Relaxed surfaces of CaCuBi (P63/mmc)

Miller indices refer to the conventional cell with roughly a = 4.6 Å, c = 8.3 Å. A slab's termination, or an adsorbate's site, needn't be the most stable one. Unless it was free, the lattice is the bulk crystal's, which may come from another functional.

A (10-12) slab (10 Bi, 10 Ca and 10 Cu atoms), relaxed in r2SCAN+rVV10 with the first 6 atoms held:
30
Lattice="4.5377 0 0 0 11.3566 0 0 0 27.3121" pbc="T T F"
Bi 0 0.812 13.183
Cu 2.269 6.49 13.183
Ca 2.269 3.198 13.656
Ca 0 8.876 13.656
Bi 0 5.583 14.129
Cu 2.269 11.262 14.129
Bi 0 6.327 7.396
Ca 0 3.183 7.995
Ca 2.269 8.614 7.998
Bi 0 11.128 8.228
Cu 2.269 1.147 8.452
Cu 2.269 5.47 8.472
Bi 2.269 3.408 10.228
Cu 0 9.308 10.249
Ca 0 5.948 10.69
Ca 2.269 0.111 10.978
Cu 0 2.649 11.31
Bi 2.269 8.305 11.282
Cu 0 3.746 16.002
Bi 2.269 9.446 16.03
Ca 2.269 6.284 16.334
Ca 0 0.447 16.622
Bi 2.269 2.987 17.084
Cu 0 8.444 17.063
Cu 2.269 0.925 18.84
Cu 2.269 5.248 18.86
Bi 0 6.624 19.085
Ca 0 3.212 19.317
Ca 2.269 9.138 19.314
Bi 0 0.068 19.916

A (10-11) slab (16 Bi, 16 Ca and 16 Cu atoms), relaxed in r2SCAN+rVV10 with the first 18 atoms held:
48
Lattice="9.0755 0 0 2.2689 9.0908 0 0 0 29.1946" pbc="T T F"
Bi 4.538 8.108 12.53
Bi 9.075 8.108 12.53
Ca 2.269 5.693 12.825
Ca 6.807 5.693 12.825
Bi 4.538 3.279 13.121
Bi 9.075 3.279 13.121
Cu 2.269 2.713 14.302
Cu 6.807 2.713 14.302
Ca 4.538 0.298 14.597
Ca 9.075 0.298 14.597
Cu 4.538 6.975 14.893
Cu 9.075 6.975 14.893
Bi 2.269 6.409 16.074
Bi 6.807 6.409 16.074
Ca 4.538 3.994 16.369
Ca 9.075 3.994 16.369
Bi 2.269 1.58 16.664
Bi 6.807 1.58 16.664
Ca 9.078 3.649 7.809
Cu 6.764 2.014 8.54
Cu 2.364 2.124 8.555
Bi 9.115 0.666 8.746
Bi 4.531 0.66 8.848
Ca 4.587 7.405 9.344
Bi 6.746 4.823 9.36
Bi 2.322 4.874 9.37
Ca 9.039 7.466 9.375
Cu 4.533 4.42 10.743
Cu 9.071 4.562 10.757
Ca 2.266 1.987 11.233
Ca 6.808 1.992 11.227
Cu 6.804 8.744 11.296
Cu 2.272 8.779 11.259
Cu 4.535 0.909 17.935
Cu 9.078 0.944 17.899
Ca 4.541 7.701 17.962
Ca 9.074 7.696 17.968
Cu 6.811 5.125 18.438
Cu 2.274 5.268 18.452
Ca 6.843 2.222 19.82
Bi 4.485 4.813 19.824
Bi 9.136 4.864 19.835
Ca 2.22 2.283 19.851
Bi 2.276 9.028 20.347
Bi 6.767 9.021 20.449
Cu 4.443 7.563 20.639
Cu 9.118 7.673 20.655
Ca 6.804 6.038 21.386

A (10-13) slab (20 Bi, 20 Ca and 20 Cu atoms), relaxed in r2SCAN+rVV10 with the first 22 atoms held:
60
Lattice="9.0755 0 0 2.2689 14.3593 0 0 0 26.2373" pbc="T T F"
Bi 4.538 5.661 11.062
Bi 9.075 5.661 11.062
Cu 2.269 4.585 11.81
Cu 6.807 4.585 11.81
Ca 2.269 7.906 11.997
Ca 6.807 7.906 11.997
Cu 2.269 11.227 12.184
Cu 6.807 11.227 12.184
Bi 4.538 10.152 12.932
Bi 9.075 10.152 12.932
Ca 4.538 13.473 13.119
Ca 9.075 13.473 13.119
Bi 2.269 2.434 13.306
Bi 6.807 2.434 13.306
Cu 4.538 1.359 14.053
Cu 9.075 1.359 14.053
Ca 4.538 4.68 14.24
Ca 9.075 4.68 14.24
Cu 4.538 8.001 14.427
Cu 9.075 8.001 14.427
Bi 2.269 6.925 15.175
Bi 6.807 6.925 15.175
Ca 9.076 0.707 7.8
Bi 2.369 2.517 8.37
Bi 6.706 2.514 8.376
Bi 6.808 8.937 8.724
Cu 9.077 3.701 8.849
Ca 2.238 5.821 8.757
Ca 6.838 5.804 8.759
Bi 2.268 8.975 8.759
Cu 4.535 3.918 8.949
Cu 4.537 7.919 9.628
Cu 9.076 7.928 9.643
Ca 4.58 10.996 9.766
Ca 9.033 11.003 9.765
Cu 6.805 0.246 9.915
Cu 2.271 0.251 9.915
Bi 2.27 13.306 10.473
Bi 6.805 13.342 10.561
Ca 4.538 2.125 11.029
Ca 9.075 2.192 11.098
Ca 6.807 10.394 15.14
Ca 2.269 10.462 15.209
Bi 2.27 13.603 15.676
Bi 6.805 13.64 15.765
Cu 4.536 12.335 16.322
Cu 9.077 12.34 16.322
Ca 2.227 1.59 16.471
Ca 6.849 1.584 16.472
Cu 2.27 4.667 16.61
Cu 6.806 4.658 16.594
Cu 2.271 8.668 17.288
Cu 6.805 8.885 17.389
Bi 4.539 3.611 17.479
Bi 9.074 3.649 17.513
Ca 4.569 6.765 17.481
Ca 9.044 6.783 17.478
Bi 4.437 10.069 17.867
Bi 9.176 10.072 17.862
Ca 6.806 11.879 18.437

A (20-23) slab (14 Bi, 14 Ca and 14 Cu atoms), relaxed in r2SCAN+rVV10 with the first 15 atoms held:
42
Lattice="4.5377 0 0 2.2689 20.1937 0 0 0 26.4528" pbc="T T F"
Bi 4.538 13.177 11.498
Ca 2.269 15.605 11.631
Bi 4.538 18.034 11.764
Cu 2.269 7.555 12.296
Ca 4.538 9.983 12.429
Cu 2.269 12.412 12.562
Bi 4.538 1.933 13.093
Ca 2.269 4.361 13.226
Bi 4.538 6.79 13.359
Cu 4.538 16.504 13.891
Ca 2.269 18.933 14.024
Cu 2.269 1.168 14.157
Bi 2.269 10.882 14.689
Ca 4.538 13.311 14.822
Bi 2.269 15.74 14.955
Bi 2.269 15.495 8.245
Cu 2.269 1.72 8.437
Bi 4.538 0.258 8.473
Ca 4.538 17.943 8.482
Ca 2.269 12.446 9.318
Cu 4.538 14.843 9.416
Bi 2.269 4.116 9.713
Cu 4.538 10.18 9.675
Bi 2.269 8.979 9.912
Ca 4.538 6.446 10.068
Cu 2.269 18.878 10.6
Cu 4.538 3.446 10.899
Ca 2.269 0.956 10.995
Cu 4.538 5.056 15.356
Ca 2.269 7.719 15.61
Cu 4.538 10.101 15.783
Ca 4.538 1.919 16.298
Bi 2.269 4.326 16.633
Bi 4.538 19.802 16.584
Cu 2.269 18.546 16.735
Cu 2.269 14.186 17.085
Ca 4.538 16.462 17.132
Ca 2.269 11.285 17.95
Bi 4.538 8.904 18.166
Ca 4.538 5.744 18.336
Bi 4.538 13.513 18.254
Cu 2.269 7.766 18.515

A (11-22) slab (12 Bi, 12 Ca and 12 Cu atoms), relaxed in r2SCAN+rVV10 with the first 16 atoms held:
36
Lattice="7.8596 0 0 0 9.3697 0 0 0 26.9302" pbc="T T F"
Cu 1.31 2.083 11.48
Bi 6.55 2.083 11.48
Cu 2.62 6.767 11.48
Bi 5.24 6.767 11.48
Ca 3.93 3.876 12.473
Ca 0 8.56 12.473
Bi 2.62 0.984 13.465
Cu 5.24 0.984 13.465
Bi 1.31 5.669 13.465
Cu 6.55 5.669 13.465
Ca 0 2.777 14.458
Ca 3.93 7.462 14.458
Cu 2.62 4.57 15.45
Bi 5.24 4.57 15.45
Cu 1.31 9.255 15.45
Bi 6.55 9.255 15.45
Bi 6.553 4.523 7.469
Cu 1.053 5.274 8.389
Ca 0.08 1.726 8.583
Ca 3.979 5.949 8.651
Cu 6.888 6.706 9.069
Bi 1.415 7.893 9.291
Bi 2.658 3.188 9.423
Cu 5.319 3.25 9.451
Ca 3.866 0.299 10.582
Ca 7.849 4.822 10.815
Ca 3.941 1.83 16.115
Ca 0.064 6.354 16.348
Cu 6.47 3.402 17.479
Bi 1.271 3.465 17.507
Bi 2.515 8.129 17.639
Cu 4.901 9.316 17.861
Ca 7.81 0.704 18.28
Ca 3.85 4.926 18.348
Cu 2.877 1.379 18.542
Bi 5.237 2.13 19.461

A (22-41) slab (20 Bi, 20 Ca and 20 Cu atoms), relaxed in r2SCAN+rVV10 with the first 24 atoms held:
60
Lattice="7.8596 0 0 3.9298 16.5513 0 0 0 25.9763" pbc="T T F"
Cu 5.24 13.588 10.881
Bi 10.479 13.588 10.881
Ca 7.86 15.618 11.162
Bi 1.31 1.097 11.443
Cu 6.55 1.097 11.443
Ca 3.93 3.127 11.724
Cu 1.31 5.157 12.005
Bi 6.55 5.157 12.005
Ca 3.93 7.187 12.286
Cu 6.55 9.217 12.567
Bi 9.17 9.217 12.567
Ca 3.93 11.247 12.848
Bi 6.55 13.277 13.129
Cu 9.17 13.277 13.129
Ca 3.93 15.307 13.41
Cu 2.62 0.786 13.69
Bi 5.24 0.786 13.69
Ca 7.86 2.816 13.971
Bi 2.62 4.846 14.252
Cu 5.24 4.846 14.252
Ca 7.86 6.876 14.533
Cu 2.62 8.906 14.814
Bi 5.24 8.906 14.814
Ca 7.86 10.936 15.095
Bi 6.552 5.901 7.381
Cu 8.945 6.892 7.94
Bi 9.353 9.635 7.85
Ca 3.993 7.611 7.98
Cu 6.95 8.479 8.031
Bi 6.46 13.882 8.509
Ca 3.997 11.791 8.61
Cu 8.915 14.937 8.824
Bi 5.327 1.157 8.974
Ca 4.043 15.889 9.131
Cu 2.878 2.103 9.435
Ca 7.66 3.519 9.413
Bi 2.599 5.142 9.592
Cu 5.269 5.462 9.683
Bi 5.298 9.449 10.277
Cu 2.597 9.464 10.254
Ca 7.879 11.542 10.294
Ca 7.903 7.418 10.368
Bi 10.531 12.936 15.401
Cu 5.38 12.996 15.477
Ca 7.991 14.903 15.532
Cu 6.496 0.411 15.966
Bi 1.345 0.577 16.061
Ca 4 2.42 16.211
Cu 8.907 4.464 16.292
Ca 3.709 6.712 16.587
Bi 6.394 4.977 16.769
Cu 6.809 8.052 16.827
Ca 4.109 10.725 17.146
Bi 9.261 8.949 17.319
Cu 8.975 11.793 17.414
Ca 3.823 14.726 17.72
Bi 6.541 12.892 17.903
Cu 6.76 15.618 17.858
Ca 7.454 2.292 18.082
Bi 5.227 0.156 18.312

A (11-21) slab (20 Bi, 20 Ca and 20 Cu atoms), relaxed in r2SCAN+rVV10 with the first 20 atoms held:
60
Lattice="9.3697 0 0 2.7768 14.2698 0 0 0 25.9533" pbc="T T F"
Ca 9.659 4.463 11.337
Ca 6.363 11.598 11.337
Cu 4.28 0.535 11.883
Bi 3.181 2.913 11.883
Cu 10.353 7.669 11.883
Bi 9.255 10.048 11.883
Ca 3.876 6.12 12.43
Ca 9.949 13.254 12.43
Bi 7.866 2.191 12.977
Cu 6.767 4.57 12.977
Bi 4.57 9.326 12.977
Cu 3.471 11.705 12.977
Ca 1.388 0.641 13.523
Ca 7.462 7.776 13.523
Cu 2.083 3.848 14.07
Bi 10.353 6.226 14.07
Cu 8.156 10.983 14.07
Bi 7.057 13.361 14.07
Ca 4.974 2.298 14.617
Ca 11.048 9.433 14.617
Bi 4.364 3.726 7.381
Cu 6.175 1.897 7.996
Ca 4.745 6.781 8.286
Bi 8.8 2.646 8.367
Cu 6.726 4.38 8.433
Ca 10.892 13.842 8.363
Bi 5.774 9.867 8.459
Cu 5.449 12.486 8.932
Ca 2.452 1.544 9.026
Bi 7.844 13.909 9.309
Ca 8.456 8.275 9.352
Bi 1.915 6.772 9.636
Cu 3.205 4.435 9.67
Cu 9.136 11.729 9.91
Ca 2.937 9.897 10.258
Ca 5.991 2.781 10.545
Cu 8.993 1.38 10.712
Bi 6.766 6.001 10.748
Cu 5.658 8.464 10.732
Bi 3.473 13.17 10.691
Cu 7.817 0.802 15.231
Cu 4.5 7.954 15.227
Bi 11.625 12.607 15.225
Bi 5.751 5.523 15.251
Ca 5.287 11.178 15.373
Ca 8.547 3.816 15.711
Cu 9.076 7.331 16.02
Cu 3.157 0.115 16.307
Bi 2.317 2.691 16.48
Bi 8.184 9.704 16.483
Ca 2.811 5.84 16.611
Ca 8.591 12.892 16.906
Cu 4.97 3.543 17.012
Bi 6.792 1.678 17.516
Cu 3.574 11.559 17.474
Ca 0.378 0.392 17.629
Ca 6.358 7.41 17.633
Bi 3.519 8.833 17.568
Cu 5.784 10.336 17.881
Bi 5.657 12.905 18.513

A (11-21) slab (20 Bi, 20 Ca and 20 Cu atoms), relaxed in r2SCAN+rVV10 with the first 22 atoms held:
60
Lattice="9.3697 0 0 2.7768 14.2698 0 0 0 25.9533" pbc="T T F"
Cu 5.379 1.042 11.337
Bi 4.28 3.421 11.337
Cu 2.083 8.177 11.337
Bi 10.353 10.555 11.337
Ca 4.974 6.627 11.883
Ca 11.048 13.762 11.883
Bi 8.965 2.699 12.43
Cu 7.866 5.077 12.43
Bi 5.669 9.834 12.43
Cu 4.57 12.212 12.43
Ca 2.487 1.149 12.977
Ca 8.56 8.284 12.977
Cu 3.181 4.356 13.523
Bi 2.083 6.734 13.523
Cu 9.255 11.491 13.523
Bi 8.156 13.869 13.523
Ca 6.073 2.806 14.07
Ca 2.777 9.941 14.07
Cu 8.965 1.256 14.617
Bi 6.767 6.013 14.617
Cu 5.669 8.391 14.617
Bi 3.471 13.148 14.617
Ca 9.098 0.265 7.868
Bi 0.686 3.194 7.911
Bi 6.939 10.375 7.937
Cu 9.847 5.756 8.572
Cu 6.708 12.929 8.577
Ca 3.41 1.793 8.789
Bi 6.192 0.194 8.932
Bi 2.902 7.174 8.927
Ca 9.489 8.723 8.857
Cu 9.011 11.786 8.862
Cu 4.774 5.366 9.476
Ca 7.298 3.245 9.727
Ca 4.036 10.292 9.683
Bi 7.577 6.382 10.022
Bi 4.518 13.567 10.103
Cu 0.707 1.815 10.214
Cu 6.763 8.928 10.183
Ca 1.452 4.903 10.925
Ca 7.411 12.043 11.078
Ca 6.413 11.66 14.875
Ca 9.595 4.53 15.028
Cu 10.341 7.618 15.739
Cu 4.284 0.506 15.77
Bi 9.306 10.136 15.85
Bi 3.471 3.051 15.931
Ca 3.75 6.188 16.226
Ca 9.789 13.411 16.27
Cu 6.274 4.067 16.478
Bi 8.145 2.259 17.026
Bi 4.856 9.239 17.021
Ca 1.559 0.71 17.096
Cu 4.813 11.916 17.091
Ca 7.638 7.64 17.165
Cu 1.201 3.677 17.381
Cu 7.116 10.774 17.376
Bi 10.362 6.239 18.042
Bi 6.886 13.328 18.017
Ca 1.95 9.168 18.086

A (10-13) slab (10 Bi, 10 Ca and 10 Cu atoms), relaxed in r2SCAN+rVV10 with the first 10 atoms held:
30
Lattice="4.5377 0 0 2.2689 14.3593 0 0 0 26.0504" pbc="T T F"
Bi 4.538 5.661 11.062
Cu 2.269 4.585 11.81
Ca 2.269 7.906 11.997
Cu 2.269 11.227 12.184
Bi 4.538 10.152 12.932
Ca 4.538 13.473 13.119
Bi 2.269 2.434 13.306
Cu 4.538 1.359 14.053
Ca 4.538 4.68 14.24
Cu 4.538 8.001 14.427
Ca 4.538 0.561 7.81
Bi 2.269 2.58 8.324
Bi 2.269 8.982 8.7
Ca 2.269 5.89 8.762
Cu 4.538 3.877 8.898
Cu 4.538 7.935 9.621
Ca 4.538 10.963 9.788
Cu 2.269 0.282 9.92
Bi 2.269 13.323 10.489
Ca 4.538 2.205 11.127
Bi 2.269 6.919 15.132
Ca 2.269 10.457 15.24
Bi 2.269 13.607 15.647
Cu 4.538 12.322 16.28
Ca 2.269 1.524 16.515
Cu 2.269 4.663 16.558
Cu 2.269 8.778 17.334
Bi 4.538 3.637 17.445
Ca 4.538 6.818 17.489
Bi 4.538 10.105 17.821

A (21-31) slab (28 Bi, 28 Ca and 28 Cu atoms), relaxed in r2SCAN+rVV10 with the first 30 atoms held:
84
Lattice="11.3566 0 0 4.9616 17.6143 0 0 0 25.2507" pbc="T T F"
Bi 3.292 1.626 11.042
Bi 11.452 10.433 11.042
Ca 11.357 1.169 11.164
Ca 8.159 9.976 11.164
Bi 8.064 0.712 11.286
Bi 4.867 9.519 11.286
Cu 3.054 7.692 11.773
Cu 11.213 16.499 11.773
Ca 11.118 7.235 11.895
Ca 7.92 16.042 11.895
Cu 7.825 6.778 12.016
Cu 4.628 15.586 12.016
Bi 6.012 4.951 12.504
Bi 14.171 13.758 12.504
Ca 2.72 4.494 12.625
Ca 10.879 13.302 12.625
Bi 10.784 4.038 12.747
Bi 7.586 12.845 12.747
Cu 8.971 2.21 13.234
Cu 5.773 11.017 13.234
Ca 5.678 1.753 13.356
Ca 13.837 10.561 13.356
Cu 2.386 1.297 13.478
Cu 10.545 10.104 13.478
Bi 8.732 8.277 13.965
Bi 5.534 17.084 13.965
Ca 5.439 7.82 14.087
Ca 13.598 16.627 14.087
Bi 2.147 7.363 14.209
Bi 10.306 16.17 14.209
Bi 5.815 3.636 7.924
Bi 13.973 12.519 7.94
Ca 7.708 14.941 7.933
Cu 5.065 13.539 8.038
Cu 7.519 5.493 8.077
Bi 7.354 11.85 8.102
Bi 11.028 2.645 8.159
Ca 2.678 3.602 8.479
Ca 10.815 12.219 8.488
Cu 1.543 0.815 8.944
Cu 9.716 0.563 9.109
Cu 6.554 9.47 9.07
Ca 13.939 9.582 9.135
Ca 5.698 0.735 9.221
Bi 8.556 7.416 9.372
Cu 11.103 8.262 9.366
Bi 5.214 16.035 9.36
Bi 1.902 6.483 9.614
Bi 10.247 15.125 9.719
Ca 13.523 15.228 9.705
Ca 5.348 6.519 9.817
Cu 11.618 4.331 10.21
Cu 8.401 13.134 10.248
Ca 8.453 3.791 10.262
Cu 5.138 3.494 10.493
Cu 13.317 12.263 10.501
Ca 5.163 12.627 10.571
Ca 5.238 13.976 14.679
Cu 8.44 14.34 14.75
Cu 11.658 5.495 14.758
Cu 5.178 4.658 15.041
Ca 8.342 5.198 14.988
Cu 13.357 13.469 15.003
Ca 11.448 2.47 15.434
Ca 8.234 11.375 15.545
Bi 11.51 11.479 15.532
Bi 3.537 2.506 15.636
Cu 5.693 0.726 15.884
Bi 8.24 1.573 15.879
Bi 5.187 10.568 15.891
Ca 11.098 8.254 16.03
Cu 7.08 8.426 16.141
Ca 7.819 17.021 16.116
Cu 15.204 17.133 16.181
Cu 3.897 8.174 16.307
Ca 2.762 5.386 16.772
Ca 10.942 14.384 16.762
Bi 5.768 6.344 17.092
Bi 14.403 14.753 17.149
Cu 9.277 3.496 17.174
Cu 5.336 13.065 17.213
Bi 10.981 5.353 17.327
Ca 14.05 11.663 17.318
Bi 7.785 14.084 17.311

A (0001) slab (8 Bi, 8 Ca and 8 Cu atoms), relaxed in r2SCAN+rVV10 with the first 10 atoms held:
24
Lattice="4.5377 0 0 0 7.8596 0 0 0 31.4151" pbc="T T F"
Cu 2.269 1.31 13.658
Bi 0 2.62 13.658
Cu 0 5.24 13.658
Bi 2.269 6.55 13.658
Ca 0 0 15.708
Ca 2.269 3.93 15.708
Bi 2.269 1.31 17.757
Cu 0 2.62 17.757
Bi 0 5.24 17.757
Cu 2.269 6.55 17.757
Ca 0 7.768 7.983
Bi 2.269 1.38 9.402
Bi 0 5.187 9.507
Cu 0 2.604 9.742
Cu 2.269 6.568 9.789
Ca 2.269 3.958 11.556
Ca 0 7.834 11.632
Ca 2.269 3.955 19.784
Ca 0 7.832 19.859
Cu 0 5.221 21.626
Cu 2.269 1.325 21.673
Bi 2.269 6.603 21.908
Bi 0 2.55 22.013
Ca 2.269 4.021 23.432

A (21-31) slab (14 Bi, 14 Ca and 14 Cu atoms), relaxed in r2SCAN+rVV10 with the first 15 atoms held:
42
Lattice="9.3697 0 0 3.8756 10.6748 0 0 0 25.1289" pbc="T T F"
Bi 8.965 3.65 11.042
Ca 8.271 0.399 11.164
Bi 11.452 7.823 11.286
Cu 3.181 5.495 11.773
Ca 2.487 2.245 11.895
Cu 5.669 9.669 12.016
Bi 6.767 7.341 12.504
Ca 6.073 4.09 12.625
Bi 5.379 0.84 12.747
Cu 10.353 9.186 13.234
Ca 9.659 5.936 13.356
Cu 8.965 2.685 13.478
Bi 0.694 0.357 13.965
Ca 3.876 7.781 14.087
Bi 3.181 4.531 14.209
Ca 3.484 1.673 7.857
Bi 7.872 6.742 7.962
Cu 7.695 9.389 8.038
Bi 6.229 0.266 8.108
Ca 7.065 3.664 8.487
Cu 11.974 9.29 9.071
Ca 10.616 5.624 9.157
Bi 5.34 10.347 9.223
Cu 0.813 2.177 9.316
Bi 4.101 4.105 9.684
Ca 5.139 7.227 9.742
Cu 5.374 1.706 10.25
Cu 7.867 6.016 10.511
Ca 8.624 9.158 10.583
Cu 4.302 2.152 14.769
Cu 6.719 6.469 15.049
Ca 7.286 9.645 15.025
Ca 7.088 0.884 15.408
Bi 8.029 4.107 15.461
Bi 10.192 8.04 15.713
Ca 1.487 2.632 16.043
Cu 3.043 6.337 16.241
Cu 12.514 8.738 16.658
Ca 5.248 4.358 16.82
Bi 5.394 7.533 17.148
Cu 9.37 9.944 17.183
Bi 4.157 1.414 17.318

A (11-21) slab (10 Bi, 10 Ca and 10 Cu atoms), relaxed in r2SCAN+rVV10 with the first 12 atoms held:
30
Lattice="7.8596 0 0 3.9298 8.5057 0 0 0 25.4066" pbc="T T F"
Bi 1.31 0.159 10.79
Cu 6.55 0.159 10.79
Ca 3.93 2.135 11.337
Bi 6.55 4.11 11.883
Cu 9.17 4.11 11.883
Ca 3.93 6.085 12.43
Cu 6.55 8.06 12.977
Bi 9.17 8.06 12.977
Ca 7.86 1.529 13.523
Bi 2.62 3.505 14.07
Cu 5.24 3.505 14.07
Ca 7.86 5.48 14.617
Bi 6.557 5.551 7.454
Cu 8.917 6.557 8.125
Ca 3.966 7.18 8.258
Bi 5.366 0.728 8.467
Cu 6.893 8.043 8.481
Ca 7.764 2.884 9.122
Bi 2.592 4.635 9.625
Cu 5.264 4.743 9.628
Ca 7.858 6.602 10.583
Cu 10.347 7.441 15.225
Bi 5.203 7.555 15.306
Ca 3.944 0.882 15.696
Cu 8.931 2.876 16.089
Bi 6.367 3.265 16.57
Ca 3.666 4.993 16.651
Cu 6.653 6.03 17.011
Ca 7.469 0.497 17.568
Bi 9.107 6.902 17.553

A (21-30) slab (14 Bi, 14 Ca and 14 Cu atoms), relaxed in r2SCAN+rVV10 with the first 16 atoms held:
42
Lattice="8.1975 0 0 0 12.0057 0 0 0 25.4172" pbc="T T F"
Cu 2.049 6.003 10.976
Bi 6.148 6.003 10.976
Bi 2.049 3.43 11.471
Cu 6.148 3.43 11.471
Ca 0 0.858 11.966
Ca 4.099 0.858 11.966
Cu 2.049 10.291 12.461
Bi 6.148 10.291 12.461
Bi 2.049 7.718 12.956
Cu 6.148 7.718 12.956
Ca 0 5.145 13.451
Ca 4.099 5.145 13.451
Cu 2.049 2.573 13.946
Bi 6.148 2.573 13.946
Bi 2.049 0 14.441
Cu 6.148 0 14.441
Bi 5.938 9.329 7.83
Ca 4.238 11.884 8.004
Bi 2.197 6.578 8.336
Cu 3.268 9.025 8.253
Cu 4.852 7.075 8.73
Ca 4.119 4.162 9.247
Ca 0.053 4.356 9.212
Bi 6.301 1.752 9.407
Cu 2.106 1.512 9.739
Bi 1.793 10.971 9.808
Cu 6.433 11.037 9.878
Ca 8.153 8.392 10.158
Ca 4.104 8.702 10.82
Ca 0.005 9.307 14.598
Ca 4.054 9.617 15.259
Cu 2.334 6.972 15.54
Bi 5.892 7.038 15.609
Cu 6.205 4.491 15.678
Bi 2.202 4.251 16.01
Ca 4.152 1.647 16.205
Ca 0.02 1.84 16.171
Cu 0.753 10.934 16.687
Bi 6.296 11.431 17.081
Cu 7.366 8.983 17.164
Ca 0.139 6.124 17.414
Bi 1.839 8.68 17.587

A (31-41) slab (20 Bi, 20 Ca and 20 Cu atoms), relaxed in r2SCAN+rVV10 with the first 22 atoms held:
60
Lattice="9.3697 0 0 1.678 14.4402 0 0 0 25.7342" pbc="T T F"
Bi 8.965 4.062 10.841
Cu 5.669 10.149 11.201
Ca 8.271 0.841 11.291
Cu 3.181 5.972 11.382
Bi 9.255 12.059 11.742
Ca 2.487 2.751 11.832
Bi 6.767 7.883 11.922
Cu 3.471 13.969 12.282
Ca 6.073 4.661 12.372
Cu 10.353 9.793 12.462
Bi 5.379 1.439 12.822
Ca 9.659 6.571 12.912
Bi 4.57 11.703 13.002
Cu 8.965 3.349 13.362
Ca 3.876 8.481 13.452
Cu 8.156 13.613 13.542
Bi 3.181 5.259 13.902
Ca 7.462 10.391 13.993
Bi 0.694 1.083 14.083
Cu 6.767 7.17 14.443
Ca 1.678 12.301 14.533
Cu 4.28 2.993 14.623
Bi 7.936 6.751 7.293
Ca 3.462 1.869 7.905
Bi 6.215 0.438 8.227
Ca 7.18 3.719 8.264
Cu 5.499 13.413 8.367
Ca 1.392 5.33 8.65
Cu 9.818 7.841 8.556
Bi 5.615 10.799 8.587
Ca 5.165 7.7 9.137
Cu 0.731 2.392 9.215
Cu 9.649 13.288 9.402
Bi 4.308 4.445 9.485
Bi 3.165 14.392 9.501
Ca 8.31 9.763 9.79
Cu 8.036 6.495 9.97
Cu 5.423 2.056 10.255
Ca 2.912 11.339 10.255
Bi 2.077 8.24 10.504
Ca 6.429 13.307 10.896
Bi 10.328 9.142 14.938
Ca 5.285 14.208 15.043
Bi 7.962 4.914 15.223
Ca 7.245 1.272 15.549
Cu 4.553 11.124 15.594
Cu 1.965 6.814 15.696
Cu 6.01 3.658 16.208
Ca 1.451 3.789 16.242
Bi 8.085 12.616 16.165
Bi 5.753 8.813 16.3
Cu 0.952 0.079 16.427
Ca 4.555 5.917 16.862
Ca 8.584 7.527 17.009
Cu 10.456 12.833 17.239
Cu 5.232 0.116 17.354
Bi 4.113 2.409 17.369
Ca 2.833 9.369 17.504
Bi 3.671 12.548 17.696
Bi 1.823 6.389 18.314

A (11-25) slab (32 Bi, 32 Ca and 32 Cu atoms), relaxed in r2SCAN+rVV10 with the first 38 atoms held:
96
Lattice="14.5374 0 0 -4.2492 15.1339 0 0 0 25.6509" pbc="T T F"
Ca 4.623 1.298 10.832
Ca 2.498 8.865 10.832
Bi 7.903 0.858 11.164
Cu 7.195 3.381 11.164
Bi 5.778 8.425 11.164
Cu 5.07 10.948 11.164
Ca 10.475 2.941 11.497
Ca 8.35 10.508 11.497
Cu 13.755 2.502 11.829
Bi 13.047 5.024 11.829
Cu 11.63 10.068 11.829
Bi 10.922 12.591 11.829
Ca 1.79 4.584 12.161
Ca -0.335 12.151 12.161
Bi 5.07 4.145 12.493
Cu 4.362 6.667 12.493
Bi 2.945 11.712 12.493
Cu 2.237 14.234 12.493
Ca 7.642 6.227 12.825
Ca 5.517 13.794 12.825
Bi 12.339 0.743 13.158
Cu 10.922 5.788 13.158
Bi 10.214 8.31 13.158
Cu 8.798 13.355 13.158
Ca 1.081 0.304 13.49
Ca -1.043 7.871 13.49
Cu 3.654 2.386 13.822
Bi 2.237 7.431 13.822
Cu 1.529 9.953 13.822
Bi 0.112 14.998 13.822
Ca 6.934 1.947 14.154
Ca 4.809 9.514 14.154
Cu 10.214 1.507 14.487
Bi 9.506 4.03 14.487
Cu 8.089 9.074 14.487
Bi 7.381 11.597 14.487
Ca 12.786 3.59 14.819
Ca 10.661 11.157 14.819
Ca 2.669 0.749 7.717
Bi 5.006 2.815 7.65
Bi 2.918 10.439 7.728
Cu 3.061 7.954 8.131
Bi 11.509 1.796 8.208
Bi 9.339 9.353 8.187
Cu 5.531 0.366 8.323
Ca 8.165 2.395 8.328
Ca 5.983 9.958 8.327
Cu 10.647 4.108 8.867
Cu 8.546 11.678 8.871
Bi -0.132 13.366 8.911
Ca -0.602 3.83 9.008
Bi 1.946 5.817 8.961
Ca -2.696 11.251 9.012
Cu 2.91 3.395 9.225
Cu 0.772 10.874 9.163
Ca 5.186 5.559 9.509
Ca 3.163 13.004 9.527
Bi 8.516 5.263 9.748
Cu 10.065 0.269 9.803
Cu 7.926 7.836 9.804
Bi 6.434 12.84 9.768
Ca 11.065 7.304 10.18
Ca 8.927 14.816 10.209
Bi 1.307 1.648 10.441
Cu -2.145 14.257 10.401
Cu 0.023 6.712 10.507
Bi -0.789 9.203 10.458
Cu -1.401 13.31 15.144
Bi 1.564 3.24 15.21
Cu 0.767 5.765 15.25
Bi -0.589 10.819 15.193
Ca 4.232 5.206 15.442
Ca 2.094 12.718 15.471
Cu 7.344 4.619 15.848
Cu 5.233 12.186 15.847
Bi 6.725 7.182 15.883
Bi 4.643 14.759 15.903
Ca 9.997 7.018 16.124
Ca 7.974 14.463 16.142
Cu -0.039 1.493 16.426
Cu -2.15 9.148 16.488
Ca 3.474 1.058 16.643
Ca 1.318 8.771 16.639
Bi -1.246 6.656 16.74
Bi -3.324 14.205 16.69
Cu 6.762 0.78 16.784
Cu 4.613 8.344 16.78
Ca 9.244 2.493 17.323
Cu 11.878 4.522 17.328
Ca 7.177 10.064 17.324
Bi 5.9 3.092 17.443
Bi 3.821 10.669 17.464
Cu 10.098 12.068 17.52
Ca 0.202 4.139 17.934
Bi 10.241 9.583 17.923
Bi 12.403 2.073 18.001
